Relaxed surfaces of Re2S4PI2 (P-1)

Miller indices refer to the conventional cell with roughly a = 6.3 Å, b = 11.3 Å, c = 13.9 Å, alpha = 99.6°, beta = 96.2°, gamma = 90.8°. A slab's termination, or an adsorbate's site, needn't be the most stable one. Unless it was free, the lattice is the bulk crystal's, which may come from another functional.

A (001) slab (8 I, 4 P, 8 Re and 16 S atoms), relaxed in r2SCAN+rVV10 with the first 26 atoms held:
36
Lattice="6.3619 0 0 -0.1492 11.2961 0 0 0 32.7052" pbc="T T F"
I 4.691 5.704 11.875
S 2.374 2.925 14.608
S 5.464 8.554 14.603
S 5.642 2.679 14.778
S 2.393 8.314 14.79
S 3.967 0.041 15.003
S 0.73 5.691 15.001
S 4.035 5.528 15.195
S 0.791 11.173 15.153
Re 1.032 2.044 16.324
Re 3.826 2.189 16.296
Re 4.136 7.692 16.346
Re 0.572 7.838 16.293
Re 5.777 4.306 16.409
Re 2.209 4.451 16.381
Re 2.52 9.953 16.412
Re 5.318 10.099 16.359
S 5.567 0.967 17.51
S 2.3 6.618 17.553
S 2.511 0.804 17.704
S 5.636 6.454 17.702
S 3.961 3.816 17.927
S 0.699 9.478 17.916
S 0.867 3.57 18.097
S 3.99 9.237 18.102
I 4.912 0.791 20.83
I 5.956 8.82 7.375
I 3.257 6.168 8.067
P 4.553 7.934 9.206
P 6.087 6.51 9.988
I 1.067 8.241 11.141
I 2.025 9.55 21.564
P 3.367 11.282 22.717
P 4.901 9.857 23.499
I 6.346 0.327 24.639
I 3.497 8.971 25.33
